Relaxed surfaces of MgBe2P2O8 (R3)

Miller indices refer to the conventional cell with roughly a = 12.9 Å, c = 8.4 Å. A slab's termination, or an adsorbate's site, needn't be the most stable one. Unless it was free, the lattice is the bulk crystal's, which may come from another functional.

A (11-20) slab (12 Be, 6 Mg, 48 O and 12 P atoms), relaxed in r2SCAN with the first 39 atoms held:
78
Lattice="8.0287 0 0 3.0699 8.0323 0 0 0 29.1948" pbc="T T F"
O 3.503 2.23 11.49
O 6.597 3.389 11.493
O 4.605 5.482 11.587
O 2.322 0.014 11.957
P 3.034 1.193 12.56
Mg 3.934 3.895 12.55
Be 5.777 0.238 12.667
Be 4.91 6.706 12.66
Mg 7.83 5.474 12.802
P 6.75 2.841 12.904
O 6.867 1.345 12.994
O 9.197 6.796 13.335
O 4.303 0.72 13.36
O 7.989 3.584 13.498
O 2.364 4.638 13.518
O 2.214 1.996 13.558
O 3.666 6.789 13.614
O 5.474 3.341 13.677
O 6.167 6.145 13.655
Be 1.452 3.278 14.132
P 2.393 6.133 14.05
P 6.148 6.14 15.228
Mg 4.144 0.746 15.339
Be 5.338 3.474 15.365
O 10.22 6.142 15.54
O 7.61 6.07 15.641
O 1.525 3.328 15.697
O 5.29 5.017 15.741
O 5.657 7.544 15.704
O 3.952 2.663 15.77
O 6.535 2.624 15.919
O 8.225 0.767 15.95
O 5.784 0.263 16.356
Be 8.951 6.549 16.366
P 6.953 1.321 16.529
P 2.663 2.961 16.608
Be 1.46 0.206 16.688
O 2.355 1.573 17.313
O 2.951 3.993 17.653
O 1.435 2.892 7.626
O 7.789 1.032 8.567
Mg 9.454 4.714 8.631
P 8.64 2.292 8.756
O 9.368 6.674 9.102
Be 10.702 7.599 9.078
O 7.822 3.577 9.162
O 6.963 7.538 9.256
O 5.541 4.738 9.424
O 3.86 6.656 9.438
O 1.555 2.025 9.948
O 3.101 4.301 9.892
P 4.327 5.356 10.042
P 8.09 7.051 10.05
Be 2.823 2.746 10.218
Be 6.881 4.3 10.197
O 7.791 5.648 10.794
O 8.677 7.982 11.114
O 8.897 6.272 18.016
O 7.035 1.504 18.086
O 4.438 7.508 18.133
O 7.572 4.135 18.448
Be 6.817 2.892 18.867
P 8.463 5.195 19.091
Mg 9.352 7.938 19.107
Mg 2.509 1.106 19.173
Be 3.084 4.216 19.244
O 4.209 5.343 19.514
P 4.142 6.842 19.515
O 4.534 0.556 19.844
O 9.656 4.585 19.77
O 3.412 2.711 19.917
O 5.923 2.657 20.06
O 7.681 6.008 20.138
O 2.876 7.442 20.074
O 5.354 7.469 20.342
Be 6.878 7.24 20.363
P 4.642 2.046 20.632
O 4.551 1.827 22.065

A (3-1-21) slab (18 Be, 9 Mg, 72 O and 18 P atoms), relaxed in r2SCAN with the first 43 atoms held:
117
Lattice="8.0287 0 0 0.5904 13.6875 0 0 0 25.6258" pbc="T T F"
Mg 1.664 5.404 10.833
Mg 5.351 10.77 10.843
Be 7.001 8.206 10.971
O 7.913 9.695 11.077
Be 2.431 11.922 11.303
O 2.913 13.435 11.319
O 5.746 5.133 11.381
O 3.304 4.496 11.498
Be 7.009 4.289 11.764
O 3.688 10.955 11.912
O 6.717 11.681 11.939
O 3.503 1.92 11.96
O 1.473 6.887 12.121
Be 2.858 7.794 12.15
Be 6.367 13.295 12.051
P 4.474 5.346 12.153
O 4.056 6.781 12.234
O 1.187 11.542 12.182
P 7.942 10.757 12.254
P 3.034 0.499 12.409
O 7.075 7.507 12.373
O 6.597 2.939 12.513
O 6.867 0.427 12.865
O 4.894 13.391 12.89
O 7.905 5.196 12.962
P 8.213 6.752 13
O 2.811 8.973 13.212
P 3.669 10.205 13.295
P 6.75 1.787 13.495
O 4.605 4.736 13.589
O 5.131 9.948 13.625
O 7.74 10.059 13.57
O 2.214 0.733 13.669
Mg 3.934 2.882 13.683
O 5.474 1.86 14.412
O 7.989 2.159 14.37
O 0.472 7.165 14.41
O 3.177 11.215 14.38
Be 6.472 10.024 14.49
Mg 4.734 12.474 14.644
Mg 7.83 4.153 14.654
Be 1.452 1.588 14.783
O 2.364 3.077 14.888
O 4.143 2.613 7.077
O 3.073 11.791 7.501
O 7.788 6.198 7.624
O 5.984 4.234 7.754
Be 7.419 4.725 7.768
O 3.582 4.909 7.876
P 4.577 3.783 7.967
O 1.022 8.363 8.097
O 0.653 11.141 8.118
O 0.465 3.707 8.197
Be 3.862 1.777 8.324
Be 4.133 11.08 8.326
O 6.911 13.592 8.333
P 1.833 12.031 8.379
Be 3.23 6.204 8.523
O 1.524 13.521 8.466
P 0.497 7.068 8.627
O 3.865 0.342 8.658
O 4.078 9.58 8.672
Be 7.652 0.525 8.78
O 4.332 7.119 9.032
O 1.784 6.236 9.109
O 5.31 11.788 9.153
P 5.691 13.32 9.182
O 4.414 2.988 9.371
Mg 1.218 9.732 9.46
O 7.678 1.817 9.636
P 0.54 3.035 9.555
P 4.194 8.469 9.708
O 2.332 11.455 9.799
O 1.997 2.736 9.898
O 7.691 7.263 9.896
O 5.378 0.033 10.618
Be 3.356 2.99 10.625
O 8.148 4.106 10.64
O 2.933 8.522 10.604
O 5.467 8.797 10.562
O 0.699 12.385 15.047
Be 4.945 5.285 15.113
O 5.39 6.793 15.097
Be 1.883 11.339 15.339
O 6.4 11.57 15.562
O 6.443 8.99 15.735
O 6.228 4.322 15.762
O 1.22 5.096 15.764
Be 0.86 6.784 15.892
Be 5.274 1.251 16.012
P 7.596 12.549 16.027
O 3.881 0.289 16.124
O 6.477 0.255 16.129
P 2.42 4.164 16.062
O 3.719 4.898 16.054
P 6.094 7.552 16.192
O 1.239 10.075 16.161
O 1.495 1.061 16.359
O 2.777 12.271 16.438
O 7.413 6.79 16.634
O 1.888 7.688 16.768
P 2.561 0.006 16.888
O 5.195 2.424 17.049
P 6.259 3.504 17.113
Mg 7.24 10.171 17.062
Be 1.031 2.368 17.222
O 7.647 2.837 17.161
P 1.573 9.062 17.346
O 2.161 3.397 17.359
O 5.361 7.621 17.534
O 7.985 12.013 17.452
Mg 1.95 11.662 18.113
O 8.281 9.022 18.17
O 2.616 9.802 18.192
O 6.106 4.439 18.3
Mg 6.506 6.275 18.298
O 3.03 13.613 18.386

A (21-31) slab (18 Be, 9 Mg, 72 O and 18 P atoms), relaxed in r2SCAN with the first 41 atoms held:
117
Lattice="8.0287 0 0 -0.5904 13.6875 0 0 0 25.6513" pbc="T T F"
Be 7.817 1.677 10.869
Be 4.32 7.186 10.971
O 7.77 0.141 11.269
O 6.783 5.053 11.326
O 4.014 8.772 11.335
Be 2.812 12.183 11.445
Be 0.228 5.806 11.707
O 4.693 3.836 11.757
Be 3.931 2.435 11.86
O 1.318 4.676 11.945
O 1.471 12.948 11.857
Be 6.419 10.543 11.964
O 4.08 12.933 11.98
O 7.314 9.043 12.063
O 4.802 6.34 12.226
O -0.076 2.595 12.291
P 5.513 5.016 12.255
O 2.714 10.651 12.283
P 0.008 13.083 12.253
O -0.483 11.621 12.501
O 2.439 2.466 12.564
P 3.883 9.637 12.634
P 1.201 3.402 12.734
O -0.119 6.751 12.912
O 5.155 10.399 12.88
O 4.844 1.529 13.046
P 7.622 8.156 13.342
P 4.282 13.648 13.287
Mg 1.074 10.708 13.407
Mg 6.414 2.643 13.545
O 0.618 0.138 13.641
O 5.982 4.611 13.689
O 3.465 8.78 13.788
O 0.882 8.816 13.938
O 5.555 13.278 13.982
Mg 2.281 1.133 14.073
O 1.048 3.589 14.236
O 3.057 13.404 14.231
O 6.484 8.266 14.318
Be 2.268 8.294 14.68
Be 7.39 0.115 14.783
O 4.418 7.124 7.428
O 1.384 2.088 7.485
O 3.554 12.36 7.576
O 6.828 6.371 7.942
O 1.56 10.907 7.882
Be 0.119 5.681 8.058
O 1.45 6.414 8.139
Be 4.954 12.721 8.121
O 6.241 11.845 8.167
O 4.888 2.678 8.444
P 5.349 6.556 8.39
Be 0.838 9.701 8.408
O 4.861 9.793 8.433
O 0.068 4.11 8.507
P 2.354 12.079 8.457
Be 1.451 0.934 8.564
P 1.259 3.111 8.618
Be 3.994 3.928 8.591
O 7.362 9.542 8.629
O 1.435 13.281 8.62
O 2.502 3.92 8.845
O 4.958 5.084 8.844
O 5.577 0.316 8.915
P 6.109 10.501 8.875
O 1.753 8.667 9.199
P 5.177 1.615 9.533
P 1.737 7.1 9.468
Mg 6.429 4.075 9.66
Mg 3.443 9.665 9.69
O 0.987 2.037 9.755
O 5.489 7.289 9.788
O 2.854 11.618 9.867
O 6.452 2.201 10.229
O 2.994 6.703 10.161
Mg 7.088 8.284 10.294
O 0.49 6.844 10.37
O 6.124 10.622 10.398
O 4.007 1.598 10.494
O 2.265 6.753 15.025
O 7.125 1.676 15.075
O 1.317 11.842 15.134
O 7.171 10.623 15.198
Be 5.917 5.214 15.434
O 4.353 5.416 15.632
Be 6.414 9.242 15.597
Be 2.76 12.454 15.62
Be 1.317 3.529 15.841
O 2.39 2.053 15.858
O 2.331 9.261 15.958
P -0.013 11.611 16.024
O 7.314 12.974 16.028
O 5.817 3.484 16.051
P 2.983 6.016 16.121
O 3.722 11.373 16.145
O 7.015 6.01 16.175
O 4.879 9.17 16.291
P 6.9 2.422 16.425
O 2.265 4.645 16.451
P 3.581 9.939 16.606
Mg 3.998 3.71 16.731
O 7.281 8.515 16.701
O 3.655 0.08 16.812
O 0.133 3.125 16.814
P 2.62 1.239 17.219
P 7.256 7.057 17.308
O 6.281 1.432 17.406
O 3.242 6.757 17.394
O 0.415 11.039 17.352
Be 4.839 0.992 17.487
Mg 1.023 9.079 17.497
O 3.783 2.121 17.888
O 1.464 0.882 18.008
O 0.598 7.055 17.95
Mg 4.539 8.008 18.014
O 3.316 9.657 18.101
O 6.091 6.977 18.297
